Relaxed structures from a DFT study of a free-standing 1.24 nm thick (111) film of NiSi2 (Fm-3m); 12 atomic layers, both faces Si-terminated and cut 0.78 Å above the next Ni layer, with 8 Cl atoms/nm² adsorbed in an ordered layer on the top face

They can include metastable forms, forms that only their symmetry keeps from distorting, and reference structures, such as a clean host or a free molecule. Many lattices were held, and may come from another functional.

A film (1 Cl, 4 Ni and 8 Si atoms), relaxed in PBEsol:
13
Lattice="3.8064 0 0 1.9032 3.2965 0 0 0 25.9" pbc="T T F"
Si 3.813 2.108 7.566
Ni 1.908 1.009 8.275
Si 1.907 3.205 8.974
Si 1.907 0.988 10.566
Ni 1.907 3.183 11.333
Si 3.809 2.078 12.099
Si 1.899 3.127 13.683
Ni 3.802 2.025 14.401
Si 1.898 0.921 15.19
Si 3.794 1.942 16.859
Ni 1.89 0.84 17.419
Si 1.89 3.039 18.316
Cl 1.887 3.011 20.374

A film (1 Cl, 4 Ni and 8 Si atoms), relaxed in PBEsol:
13
Lattice="3.8064 0 0 1.9032 3.2965 0 0 0 25.9" pbc="T T F"
Si 3.949 2.113 7.499
Ni 2.046 1.015 8.209
Si 2.046 3.212 8.909
Si 2.046 1.015 10.5
Ni 2.046 3.212 11.268
Si 3.949 2.113 12.036
Si 2.046 3.212 13.62
Ni 3.949 2.113 14.338
Si 2.046 1.015 15.128
Si 3.949 2.113 16.796
Ni 2.046 1.015 17.357
Si 2.046 3.212 18.254
Cl 2.046 3.212 20.312

A film (1 Cl, 4 Ni and 8 Si atoms), relaxed in r2SCAN:
13
Lattice="3.8064 0 0 1.9032 3.2965 0 0 0 25.9" pbc="T T F"
Si 3.949 2.113 7.529
Ni 2.046 1.015 8.238
Si 2.046 3.212 8.912
Si 2.046 1.015 10.516
Ni 2.046 3.212 11.283
Si 3.949 2.113 12.034
Si 2.046 3.212 13.628
Ni 3.949 2.113 14.334
Si 2.046 1.015 15.113
Si 3.949 2.113 16.81
Ni 2.046 1.015 17.334
Si 2.046 3.212 18.222
Cl 2.046 3.212 20.274
